Relaxed structures: Imm2 SrSi6N8(010) on Pna21 ZnSiN2(010)

2 cells of SrSi6N8(010) on 3 of ZnSiN2(010), with [001] along [001]; the film is strained by +4.4% and −0.2% in the plane and −0.7% along its normal. The learned potential PET-MAD placed the film on the substrate, for up to three pairs of terminations. DFT then relaxed up to 6 Å on each side of the interface, with the rest of the substrate held and the rest of the film rigid, and the same atoms of each slab alone.

The interface (136 N, 84 Si, 8 Sr and 36 Zn atoms), relaxed in r2SCAN+rVV10:
264
Lattice="5.0186 0 0 0 15.6866 0 0 0 50.4" pbc="T T F"
N 0.751 2.886 7.18
N 0.751 8.115 7.18
N 0.751 13.344 7.18
Zn 4.914 4.562 7.492
Zn 4.914 9.791 7.492
Zn 4.914 15.019 7.492
N 3.003 4.673 7.565
N 3.003 9.901 7.565
N 3.003 15.13 7.565
Si 2.286 3.154 7.665
Si 2.286 8.383 7.665
Si 2.286 13.612 7.665
N 3.003 2.047 8.751
N 3.003 7.276 8.751
N 3.003 12.505 8.751
Si 2.498 0.385 8.922
Zn 5.012 2.131 8.858
Si 2.498 5.614 8.922
Zn 5.012 7.36 8.858
Si 2.498 10.843 8.922
Zn 5.012 12.589 8.858
N 0.764 0.284 9.097
N 0.764 5.513 9.097
N 0.764 10.742 9.097
N 3.273 4.958 10.345
N 3.273 10.187 10.345
N 3.273 15.416 10.345
Zn 2.506 3.071 10.533
Si 5.015 4.846 10.507
Zn 2.506 8.3 10.533
Si 5.015 10.075 10.507
Zn 2.506 13.529 10.533
Si 5.015 15.304 10.507
N 0.473 3.169 10.654
N 0.473 8.397 10.654
N 0.473 13.626 10.654
N 0.478 0.561 11.897
N 0.478 5.79 11.897
N 0.478 11.019 11.897
Zn 2.509 0.439 12.072
Si 0 2.233 12.053
Zn 2.509 5.668 12.072
Si 0 7.462 12.053
Zn 2.509 10.897 12.072
Si 0 12.691 12.053
N 3.28 2.323 12.22
N 3.28 7.552 12.22
N 3.28 12.781 12.22
N 0.771 2.906 13.454
N 0.771 8.134 13.454
N 0.771 13.363 13.454
Si 2.506 2.994 13.618
Zn 0 4.792 13.614
Si 2.506 8.223 13.618
Zn 0 10.021 13.614
Si 2.506 13.452 13.618
Zn 0 15.25 13.614
N 2.985 4.665 13.786
N 2.985 9.894 13.786
N 2.985 15.123 13.786
N 2.985 2.051 15.011
N 2.985 7.28 15.011
N 2.985 12.509 15.011
Si 2.506 0.38 15.178
Zn 0 2.178 15.182
Si 2.506 5.609 15.178
Zn 0 7.407 15.182
Si 2.506 10.838 15.178
Zn 0 12.636 15.182
N 0.771 0.291 15.342
N 0.771 5.52 15.342
N 0.771 10.749 15.342
N 3.28 4.938 16.576
N 3.28 10.166 16.576
N 3.28 15.395 16.576
Zn 2.51 3.051 16.736
Si 5.015 4.849 16.74
Zn 2.51 8.28 16.736
Si 5.015 10.078 16.74
Zn 2.51 13.509 16.736
Si 5.015 15.307 16.74
N 0.476 3.178 16.908
N 0.476 8.407 16.908
N 0.476 13.636 16.908
N 0.476 0.563 18.133
N 0.476 5.792 18.133
N 0.476 11.021 18.133
Zn 2.51 0.436 18.304
Si 5.015 2.235 18.3
Zn 2.51 5.665 18.304
Si 5.015 7.463 18.3
Zn 2.51 10.894 18.304
Si 5.015 12.692 18.3
N 3.28 2.323 18.464
N 3.28 7.552 18.464
N 3.28 12.781 18.464
N 0.774 2.907 19.69
N 0.774 8.13 19.703
N 0.763 13.362 19.713
Si 2.506 3.006 19.84
Zn 0.005 4.793 19.82
Si 2.51 8.228 19.871
Zn 5.016 10.017 19.861
Si 2.502 13.442 19.879
Zn 0 15.246 19.869
N 3.002 4.668 19.963
N 2.985 9.903 20.042
N 2.979 15.121 20.028
N 2.995 2.065 21.229
Si 2.529 5.607 21.345
N 2.999 7.286 21.27
N 2.965 12.519 21.31
Si 2.503 0.406 21.393
Zn 5.013 2.191 21.398
Si 2.479 10.825 21.442
N 0.798 5.504 21.51
Zn 0.024 7.427 21.456
Zn 0.002 12.637 21.474
N 0.774 0.337 21.61
N 0.742 10.724 21.577
N 3.34 4.839 22.666
N 3.276 15.472 22.807
Si 0.042 4.794 22.899
N 3.24 10.15 22.87
Zn 2.527 3.027 22.956
Si 4.996 10.127 23.046
Zn 2.493 13.581 23.044
Si 5.004 15.398 23.012
N 0.511 3.128 23.118
Zn 2.524 8.253 23.084
N 0.462 8.419 23.225
N 0.434 13.747 23.162
N 0.447 11.25 24.239
Zn 2.457 5.512 24.254
N 0.558 5.661 24.267
Zn 2.505 0.651 24.42
Zn 2.385 11.128 24.395
N 0.469 0.651 24.516
Si 0.068 7.271 24.514
Si 0.065 2.409 24.642
Si 4.991 12.839 24.596
N 3.346 7.154 24.683
N 3.354 2.573 24.807
N 3.251 12.833 24.957
N 0.921 7.766 25.946
N 0.764 13.859 25.88
N 3.301 15.425 25.89
N 0.865 2.999 26.003
Si 4.985 15.467 26.118
Si 2.649 7.549 26.209
Si 2.545 13.931 26.198
Si 2.471 2.77 26.258
N 3.491 9.105 26.315
N 1.002 10.472 26.749
Si 0.144 9.018 26.857
Si 2.596 10.341 26.993
N 2.993 6.554 27.562
N 3.125 2.989 27.749
Sr 0.083 4.797 27.68
N 2.834 13.644 27.822
Sr 0.256 12.486 28.11
N 3.323 10.957 28.297
Si 0.192 0.527 28.74
Si 0.183 8.478 29.101
N 3.497 0.54 29.207
Si 2.743 2.163 29.183
Si 2.739 6.902 29.21
Si 2.708 14.61 29.169
N 0.986 1.952 29.49
N 1 6.996 29.591
Si 2.789 10.024 29.57
N 0.974 14.857 29.561
N 3.517 8.428 29.676
N 1.063 9.813 29.798
N 3.536 5.85 30.414
N 3.519 13.766 30.52
N 3.487 3.016 30.561
N 1.011 4.477 30.669
N 1.007 12.377 30.696
Si 0.239 2.872 30.849
Si 0.25 6.061 30.888
N 3.515 10.877 30.867
Si 0.232 13.971 30.896
Si 0.254 10.809 30.971
Si 2.707 4.511 31.217
Si 2.707 12.354 31.217
Sr 2.702 0.593 32.397
N 0.576 2.268 32.4
N 0.576 6.753 32.401
Sr 2.702 8.436 32.397
N 0.576 10.111 32.4
N 0.576 14.597 32.401
Si 2.707 4.511 33.583
Si 2.707 12.354 33.583
Si 0.245 2.932 33.894
Si 0.247 6.09 33.895
Si 0.245 10.775 33.894
Si 0.247 13.933 33.895
N 1.015 4.51 34.128
N 1.015 12.353 34.128
N 3.518 3.095 34.224
N 3.521 5.924 34.225
N 3.518 10.938 34.224
N 3.521 13.767 34.225
N 1.009 2.004 35.176
N 1.011 7.018 35.176
N 1.009 9.848 35.176
N 1.011 14.861 35.176
N 3.523 0.589 35.271
N 3.523 8.432 35.271
Si 2.755 2.169 35.506
Si 2.756 6.853 35.505
Si 2.755 10.012 35.506
Si 2.756 14.696 35.505
Si 0.197 0.589 35.817
Si 0.197 8.432 35.817
N 3.086 2.832 37.001
Sr 0.193 4.515 36.997
N 3.085 6.19 37
N 3.086 10.675 37.001
Sr 0.193 12.358 36.997
N 3.085 14.033 37
Si 0.198 0.589 38.183
Si 0.198 8.432 38.183
Si 2.764 2.162 38.491
Si 2.763 6.859 38.492
Si 2.764 10.005 38.491
Si 2.763 14.702 38.492
N 3.532 0.588 38.733
N 3.532 8.431 38.733
N 1.018 1.998 38.82
N 1.017 7.022 38.818
N 1.018 9.841 38.82
N 1.017 14.866 38.818
N 3.522 3.095 39.77
N 3.522 5.923 39.769
N 3.522 10.938 39.77
N 3.522 13.766 39.769
N 0.99 4.509 39.87
N 0.99 12.352 39.87
Si 0.243 2.914 40.079
Si 0.243 6.106 40.077
Si 0.243 10.757 40.079
Si 0.243 13.949 40.077
Si 2.693 4.511 40.421
Si 2.693 12.354 40.421
N 0.587 2.204 41.598
N 0.586 6.824 41.593
N 0.587 10.047 41.598
N 0.586 14.667 41.593
Sr 2.761 0.596 41.692
Sr 2.761 8.439 41.692
Si 4.977 3.128 42.814
Si 2.637 4.514 42.809
Si 4.977 5.901 42.81
Si 4.977 10.971 42.814
Si 2.637 12.358 42.809
Si 4.977 13.745 42.81
N 0.9 4.516 43.238
N 3.403 5.997 43.249
N 0.9 12.359 43.238
N 3.403 13.84 43.249
N 3.402 3.031 43.251
N 3.402 10.874 43.251

The strained slab of Imm2 SrSi6N8(010) alone (64 N, 48 Si and 8 Sr atoms), relaxed in r2SCAN+rVV10:
120
Lattice="5.0186 0 0 0 15.6866 0 0 0 30.24" pbc="T T F"
N 3.41 0.578 6.571
N 0.886 2.059 6.589
N 0.886 6.941 6.589
N 3.41 8.421 6.571
N 0.886 9.902 6.589
N 0.886 14.784 6.589
Si 0.122 0.578 7.028
Si 2.467 1.965 6.998
Si 2.467 7.035 6.998
Si 0.122 8.421 7.028
Si 2.467 9.808 6.998
Si 2.467 14.878 6.998
Sr 0.273 4.501 8.107
Sr 0.273 12.344 8.107
N 3.096 2.889 8.221
N 3.096 6.11 8.221
N 3.096 10.732 8.221
N 3.096 13.954 8.221
Si 0.171 0.578 9.388
Si 0.171 8.421 9.388
Si 2.751 2.177 9.732
Si 2.751 6.822 9.732
Si 2.751 10.02 9.732
Si 2.751 14.665 9.732
N 3.492 0.578 9.949
N 3.492 8.421 9.949
N 1.011 1.99 10.046
N 1.011 7.009 10.046
N 1.011 9.832 10.045
N 1.011 14.852 10.045
N 3.523 3.088 11.002
N 3.523 5.91 11.001
N 3.523 10.931 11.002
N 3.524 13.753 11.002
N 1.018 4.499 11.086
N 1.018 12.343 11.086
Si 0.252 2.922 11.322
Si 0.252 6.077 11.322
Si 0.252 10.764 11.322
Si 0.252 13.921 11.322
Si 2.703 4.499 11.637
Si 2.703 12.342 11.637
Sr 2.699 0.581 12.816
N 0.572 2.257 12.82
N 0.573 6.742 12.82
Sr 2.699 8.425 12.816
N 0.572 10.1 12.82
N 0.573 14.585 12.82
Si 2.704 4.499 14.003
Si 2.704 12.342 14.003
Si 0.241 2.92 14.314
Si 0.243 6.078 14.314
Si 0.241 10.763 14.314
Si 0.243 13.921 14.314
N 1.011 4.498 14.548
N 1.011 12.342 14.548
N 3.514 3.083 14.643
N 3.518 5.912 14.645
N 3.514 10.927 14.643
N 3.518 13.755 14.645
N 1.006 1.992 15.595
N 1.007 7.006 15.596
N 1.006 9.836 15.595
N 1.007 14.85 15.596
N 3.519 0.578 15.691
N 3.519 8.421 15.691
Si 2.751 2.157 15.926
Si 2.753 6.841 15.925
Si 2.751 10 15.926
Si 2.753 14.684 15.925
Si 0.194 0.577 16.237
Si 0.194 8.421 16.237
N 3.082 2.82 17.421
Sr 0.19 4.503 17.417
N 3.081 6.178 17.42
N 3.082 10.663 17.421
Sr 0.19 12.346 17.417
N 3.081 14.021 17.42
Si 0.194 0.577 18.603
Si 0.194 8.421 18.603
Si 2.76 2.15 18.911
Si 2.76 6.847 18.911
Si 2.76 9.993 18.911
Si 2.76 14.69 18.911
N 3.528 0.577 19.153
N 1.014 1.986 19.24
N 1.013 7.011 19.238
N 3.528 8.42 19.153
N 1.014 9.829 19.24
N 1.013 14.854 19.238
N 3.518 3.083 20.19
N 3.518 5.911 20.189
N 3.518 10.927 20.19
N 3.518 13.754 20.189
N 0.987 4.497 20.29
N 0.987 12.341 20.29
Si 0.239 2.902 20.499
Si 0.24 6.094 20.497
Si 0.239 10.745 20.499
Si 0.24 13.938 20.497
Si 2.69 4.499 20.84
Si 2.69 12.342 20.84
N 0.583 2.192 22.018
N 0.582 6.812 22.013
N 0.583 10.035 22.018
N 0.582 14.655 22.013
Sr 2.758 0.584 22.112
Sr 2.758 8.428 22.112
Si 4.973 3.116 23.234
Si 2.634 4.503 23.229
Si 4.973 5.89 23.23
Si 4.973 10.96 23.234
Si 2.634 12.346 23.229
Si 4.973 13.733 23.23
N 3.399 3.019 23.671
N 0.896 4.504 23.658
N 3.399 5.985 23.669
N 3.399 10.863 23.671
N 0.896 12.347 23.658
N 3.399 13.828 23.669

The interface (136 N, 84 Si, 8 Sr and 36 Zn atoms), relaxed in r2SCAN+rVV10:
264
Lattice="5.0186 0 0 0 15.6866 0 0 0 50.4" pbc="T T F"
N 3.021 2.119 7.115
N 3.021 7.348 7.115
N 3.021 12.576 7.115
Zn 4.898 2.077 7.408
Zn 4.898 7.306 7.408
Zn 4.898 12.535 7.408
N 0.799 0.33 7.514
N 0.799 5.558 7.514
N 0.799 10.787 7.514
Si 2.425 0.675 7.622
Si 2.425 5.904 7.622
Si 2.425 11.133 7.622
N 3.295 4.924 8.706
N 3.295 10.153 8.706
N 3.295 15.382 8.706
Zn 2.499 3.094 8.797
Zn 2.499 8.323 8.797
Zn 2.499 13.551 8.797
Si 0.018 4.845 8.87
Si 0.018 10.074 8.87
Si 0.018 15.302 8.87
N 0.479 3.181 9.045
N 0.479 8.41 9.045
N 0.479 13.639 9.045
N 0.472 0.561 10.286
N 0.472 5.79 10.286
N 0.472 11.019 10.286
Si 5.011 2.239 10.442
Si 5.011 7.468 10.442
Si 5.011 12.697 10.442
Zn 2.509 0.447 10.486
Zn 2.509 5.676 10.486
Zn 2.509 10.905 10.486
N 3.272 2.33 10.59
N 3.272 7.559 10.59
N 3.272 12.788 10.59
N 0.766 2.91 11.841
N 0.766 8.138 11.841
N 0.766 13.367 11.841
Si 2.505 2.994 11.994
Zn 0 4.793 12.002
Si 2.505 8.223 11.994
Zn 0 10.021 12.002
Si 2.505 13.451 11.994
Zn 0 15.25 12.002
N 2.985 4.665 12.165
N 2.985 9.894 12.165
N 2.985 15.123 12.165
N 2.985 2.051 13.391
N 2.985 7.28 13.391
N 2.985 12.509 13.391
Si 2.506 0.38 13.558
Zn 0 2.178 13.562
Si 2.506 5.609 13.558
Zn 0 7.407 13.562
Si 2.506 10.838 13.558
Zn 0 12.636 13.562
N 0.771 0.291 13.722
N 0.771 5.52 13.722
N 0.771 10.749 13.722
N 3.28 4.938 14.956
N 3.28 10.166 14.956
N 3.28 15.395 14.956
Zn 2.51 3.051 15.116
Si 5.015 4.849 15.12
Zn 2.51 8.28 15.116
Si 5.015 10.078 15.12
Zn 2.51 13.509 15.116
Si 5.015 15.307 15.12
N 0.476 3.178 15.288
N 0.476 8.407 15.288
N 0.476 13.636 15.288
N 0.476 0.563 16.513
N 0.476 5.792 16.513
N 0.476 11.021 16.513
Zn 2.51 0.436 16.684
Si 5.015 2.235 16.68
Zn 2.51 5.665 16.684
Si 5.015 7.463 16.68
Zn 2.51 10.894 16.684
Si 5.015 12.692 16.68
N 3.28 2.323 16.844
N 3.28 7.552 16.844
N 3.28 12.781 16.844
N 0.771 2.906 18.079
N 0.771 8.134 18.079
N 0.771 13.363 18.079
Si 2.506 2.994 18.243
Zn 0 4.792 18.238
Si 2.506 8.223 18.243
Zn 0 10.021 18.238
Si 2.506 13.452 18.243
Zn 0 15.25 18.238
N 2.985 4.665 18.41
N 2.985 9.894 18.41
N 2.985 15.123 18.41
N 2.973 2.022 19.612
N 2.991 7.285 19.629
Zn 4.992 2.104 19.724
N 2.991 12.524 19.659
Si 2.5 0.354 19.813
Si 2.491 5.611 19.788
Zn 5.016 7.435 19.798
Si 2.523 10.86 19.835
Zn 0.011 12.653 19.831
N 0.754 5.562 19.924
N 0.767 0.245 19.952
N 0.785 10.752 20.019
N 3.256 4.913 21.166
N 3.279 15.39 21.227
Zn 2.473 3.023 21.294
N 0.445 3.15 21.338
Si 4.993 4.805 21.27
Zn 2.507 8.331 21.268
N 3.294 10.225 21.294
Si 0.026 10.129 21.447
Si 0.004 15.281 21.369
N 0.485 8.431 21.549
Zn 2.537 13.522 21.474
N 0.48 13.603 21.553
N 0.496 0.592 22.692
N 0.48 5.72 22.67
Si 0.005 2.248 22.771
Si 0.01 7.358 22.848
Zn 2.487 5.565 22.91
N 3.291 7.415 22.931
N 0.519 11.049 22.918
Zn 2.521 0.5 22.984
N 3.309 2.369 23.026
Zn 2.564 11.09 23.061
Si 0.082 12.821 23.09
N 3.364 12.913 23.331
N 0.816 3.018 23.987
Si 2.395 8.169 24.104
Si 2.429 3.133 24.284
N 0.778 7.905 24.287
N 0.916 13.695 24.284
Zn 0.032 4.753 24.397
Zn 0.075 9.793 24.481
Zn 0.146 15.529 24.57
N 2.956 4.747 24.706
Si 2.568 13.82 24.697
N 3.095 9.472 24.784
N 2.99 15.527 24.882
N 2.539 2.595 26.012
N 0.014 1.15 26.122
Si 3.33 0.949 26.257
N 0.046 4.206 26.366
Si 3.354 4.265 26.373
Si 3.26 9.713 26.51
Si 0.766 2.624 26.621
N 4.989 9.897 26.554
N 2.435 11.235 26.598
Si 0.766 11.352 26.663
Si 3.249 12.802 26.692
N 4.951 12.737 26.756
Sr 0.732 6.538 27.63
N 2.785 8.563 27.677
N 2.832 0.553 27.809
N 2.772 5.004 27.773
Sr 0.626 14.864 27.973
N 2.724 13.357 28.198
Si 0.686 2.773 28.983
Si 3.115 1.215 29.303
Si 3.114 4.372 29.308
Si 3.022 9.057 29.258
Si 0.562 10.66 29.377
Si 3.021 12.349 29.452
N 2.358 2.797 29.604
N 4.865 4.208 29.633
N 2.257 10.686 29.566
N 4.85 1.395 29.682
N 4.759 9.228 29.706
N 4.743 12.031 29.83
N 2.309 0.274 30.586
N 2.329 5.319 30.596
N 2.286 8.131 30.561
N 4.81 6.71 30.744
N 2.311 13.095 30.837
N 4.819 14.587 30.754
Si 0.579 5.122 30.94
Si 0.578 0.484 30.968
Si 0.548 8.265 30.971
Si 0.563 13.046 31.021
Si 3.123 6.735 31.281
Si 3.123 14.578 31.281
N 0.234 1.135 32.464
Sr 3.127 2.817 32.46
N 0.235 4.493 32.464
N 0.234 8.978 32.464
Sr 3.127 10.661 32.46
N 0.235 12.336 32.464
Si 3.122 6.735 33.646
Si 3.122 14.578 33.646
Si 0.564 0.471 33.958
Si 0.566 5.156 33.958
Si 0.564 8.314 33.958
Si 0.566 12.999 33.958
N 4.815 6.735 34.192
N 4.815 14.578 34.192
N 2.308 0.305 34.289
N 2.311 5.319 34.287
N 2.308 8.148 34.289
N 2.311 13.163 34.287
N 4.818 1.399 35.239
N 4.82 4.229 35.239
N 4.818 9.242 35.239
N 4.82 12.072 35.239
N 2.307 2.813 35.335
N 2.307 10.657 35.335
Si 3.073 1.234 35.569
Si 3.075 4.393 35.57
Si 3.073 9.077 35.569
Si 3.075 12.236 35.57
Si 0.614 2.813 35.881
Si 0.614 10.657 35.881
N 2.744 0.571 37.064
N 2.744 5.056 37.064
Sr 0.618 6.739 37.061
N 2.744 8.414 37.064
N 2.744 12.899 37.064
Sr 0.618 14.582 37.061
Si 0.613 2.813 38.247
Si 0.613 10.656 38.247
Si 3.066 1.24 38.555
Si 3.066 4.386 38.555
Si 3.066 9.083 38.555
Si 3.066 12.229 38.555
N 2.298 2.813 38.797
N 2.298 10.656 38.797
N 4.812 1.403 38.882
N 4.812 4.222 38.884
N 4.812 9.247 38.882
N 4.812 12.065 38.884
N 2.307 0.303 39.833
N 2.308 5.319 39.834
N 2.307 8.147 39.833
N 2.308 13.163 39.834
N 4.839 6.733 39.934
N 4.839 14.576 39.934
Si 0.567 0.487 40.141
Si 0.568 5.138 40.143
Si 0.567 8.33 40.141
Si 0.568 12.981 40.143
Si 3.136 6.735 40.484
Si 3.136 14.578 40.484
N 0.225 1.205 41.657
N 0.224 4.428 41.662
N 0.225 9.048 41.657
N 0.224 12.271 41.662
Sr 3.068 2.82 41.755
Sr 3.068 10.664 41.755
Si 0.853 0.282 42.874
Si 0.853 5.352 42.877
Si 3.192 6.739 42.872
Si 0.853 8.126 42.874
Si 0.853 13.196 42.877
Si 3.192 14.582 42.872
N 2.426 0.378 43.313
N 2.427 5.255 43.315
N 4.929 6.74 43.302
N 2.426 8.221 43.313
N 2.427 13.099 43.315
N 4.929 14.583 43.302
